Relaxed structures from a DFT study of Ge on B's site in BAs (F-43m)

They can include metastable forms, forms that only their symmetry keeps from distorting, and reference structures, such as a clean host or a free molecule. Many lattices were held, and may come from another functional. Learned potentials proposed many of the starting structures, and made any amorphous part.

A supercell with the defect (108 As, 107 B and 1 Ge atoms, charge +1), relaxed in r2SCAN:
216
Lattice="0 14.3535 0 -14.3535 0 0 0 0 14.3535" pbc="T T T"
B -9.561 0 0
B -4.793 0 0
B -7.177 2.395 0
B -2.437 2.437 0.005
B -4.801 4.801 0.002
B 0 4.793 0
B -11.959 7.177 0
B -7.177 7.177 0
B -2.395 7.177 0
B -9.552 9.552 0.002
B 0 9.561 0
B -11.916 11.917 0.005
B -7.177 11.959 0
Ge -0.002 14.352 0.002
As -8.369 1.198 1.198
As -3.603 1.196 1.197
As -10.734 3.619 1.2
As -5.985 3.592 1.198
As -1.197 3.602 1.197
As -13.156 5.985 1.198
As -8.365 5.988 1.198
As -3.593 5.984 1.198
As -10.761 8.369 1.198
As -5.989 8.364 1.198
As -1.199 8.368 1.199
As -3.621 10.733 1.201
As -13.158 10.751 1.197
As -8.369 10.761 1.198
As -10.752 13.157 1.197
As -5.986 13.155 1.199
As -13.016 1.338 1.337
As -1.341 13.013 1.341
B -7.177 0 2.395
B -2.437 0.005 2.438
B -9.56 2.396 2.396
B -4.788 2.395 2.395
B -0.005 2.437 2.437
B -11.957 4.794 2.396
B -7.176 4.787 2.394
B -2.395 4.789 2.395
B -9.566 7.178 2.394
B -4.787 7.176 2.395
B 0 7.177 2.395
B -11.958 9.565 2.395
B -7.178 9.566 2.395
B -2.397 9.559 2.396
B -14.348 11.916 2.437
B -9.565 11.958 2.395
B -4.794 11.957 2.397
B -11.916 14.348 2.437
As -10.734 1.199 3.62
As -5.985 1.197 3.593
As -1.197 1.196 3.603
As -13.154 3.619 3.62
As -8.368 3.593 3.593
As -3.59 3.589 3.59
As -10.761 5.985 3.593
As -5.981 5.98 3.591
As -1.198 5.984 3.593
As -13.156 8.368 3.593
As -8.373 8.372 3.591
As -3.594 8.367 3.594
As -1.201 10.733 3.62
As -10.764 10.764 3.59
As -5.987 10.76 3.594
As -13.158 13.157 3.603
As -8.369 13.155 3.593
As -3.621 13.153 3.621
B -4.802 0.002 4.802
B 0 0 4.793
B -11.957 2.396 4.794
B -7.176 2.395 4.787
B -2.395 2.395 4.789
B -9.567 4.786 4.786
B -4.786 4.786 4.785
B -0.002 4.801 4.801
B -11.959 7.177 4.787
B -7.177 7.177 4.786
B -2.395 7.176 4.787
B -14.351 9.552 4.801
B -9.568 9.568 4.785
B -4.786 9.567 4.786
B -11.958 11.958 4.788
B -7.178 11.959 4.787
B -2.397 11.957 4.794
B -9.552 14.351 4.801
As -13.156 1.198 5.985
As -8.365 1.197 5.989
As -3.593 1.197 5.985
As -10.761 3.593 5.986
As -5.981 3.59 5.981
As -1.198 3.592 5.985
As -13.156 5.988 5.989
As -8.372 5.981 5.982
As -3.591 5.98 5.981
As -10.764 8.372 5.981
As -5.982 8.371 5.982
As -1.198 8.364 5.989
As -13.156 10.76 5.985
As -8.373 10.763 5.981
As -3.594 10.76 5.987
As -10.761 13.156 5.985
As -5.989 13.155 5.989
As -1.199 13.155 5.986
B -11.959 0 7.177
B -7.177 0 7.177
B -2.395 0 7.177
B -9.566 2.395 7.177
B -4.787 2.395 7.176
B 0 2.395 7.177
B -11.959 4.788 7.177
B -7.177 4.786 7.177
B -2.394 4.787 7.176
B -9.568 7.177 7.177
B -4.785 7.177 7.177
B 0 7.177 7.177
B -11.959 9.566 7.176
B -7.177 9.568 7.177
B -2.394 9.566 7.178
B -9.566 11.959 7.176
B -4.787 11.959 7.178
B 0 11.959 7.177
As -10.761 1.197 8.369
As -5.989 1.197 8.365
As -1.198 1.198 8.369
As -13.156 3.592 8.369
As -8.373 3.59 8.373
As -3.593 3.593 8.368
As -10.763 5.981 8.373
As -5.982 5.981 8.372
As -1.198 5.988 8.365
As -13.156 8.365 8.365
As -8.372 8.372 8.372
As -3.591 8.372 8.373
As -10.761 10.76 8.368
As -5.981 10.763 8.373
As -1.198 10.761 8.369
As -13.156 13.155 8.369
As -8.365 13.156 8.365
As -3.593 13.155 8.369
B -9.552 0.003 9.552
B 0 0 9.561
B -11.957 2.396 9.564
B -7.177 2.395 9.566
B -2.396 2.396 9.56
B -14.351 4.801 9.552
B -9.568 4.786 9.568
B -4.786 4.786 9.567
B -11.959 7.176 9.566
B -7.177 7.177 9.568
B -2.394 7.178 9.566
B -9.567 9.568 9.567
B -4.785 9.568 9.568
B -0.002 9.552 9.552
B -11.957 11.957 9.56
B -7.176 11.959 9.566
B -2.395 11.958 9.565
B -4.801 14.351 9.552
As -3.62 1.199 10.734
As -1.2 3.619 10.734
As -13.154 10.734 10.734
As -10.734 13.154 10.734
As -13.157 1.197 10.751
As -8.369 1.197 10.761
As -10.764 3.59 10.764
As -5.986 3.593 10.761
As -13.156 5.985 10.761
As -8.373 5.981 10.763
As -3.593 5.985 10.761
As -10.761 8.368 10.761
As -5.981 8.372 10.764
As -1.198 8.369 10.761
As -8.368 10.76 10.761
As -3.59 10.763 10.764
As -5.985 13.156 10.761
As -1.197 13.157 10.752
B -11.916 0.007 11.916
B -14.347 2.437 11.916
B -0.005 11.917 11.916
B -2.437 14.348 11.916
B -7.177 0 11.959
B -9.564 2.396 11.957
B -4.794 2.396 11.957
B -11.957 4.789 11.957
B -7.177 4.788 11.959
B -2.396 4.794 11.957
B -9.566 7.176 11.959
B -4.787 7.177 11.959
B 0 7.177 11.959
B -11.957 9.56 11.957
B -7.176 9.566 11.959
B -2.395 9.565 11.958
B -9.56 11.958 11.957
B -4.788 11.958 11.958
As -1.337 1.338 13.016
As -13.015 13.017 13.015
As -10.751 1.197 13.157
As -5.985 1.198 13.156
As -13.157 3.603 13.157
As -8.369 3.592 13.156
As -3.62 3.619 13.154
As -10.761 5.985 13.156
As -5.989 5.988 13.156
As -1.198 5.985 13.156
As -13.156 8.368 13.156
As -8.365 8.365 13.156
As -3.593 8.368 13.156
As -10.734 10.734 13.154
As -5.985 10.76 13.157
As -1.197 10.751 13.158
As -8.369 13.155 13.156
As -3.603 13.157 13.158
B -11.916 2.437 14.347
B -2.437 11.916 14.349
B -9.552 4.801 14.351
B -4.802 9.552 14.351
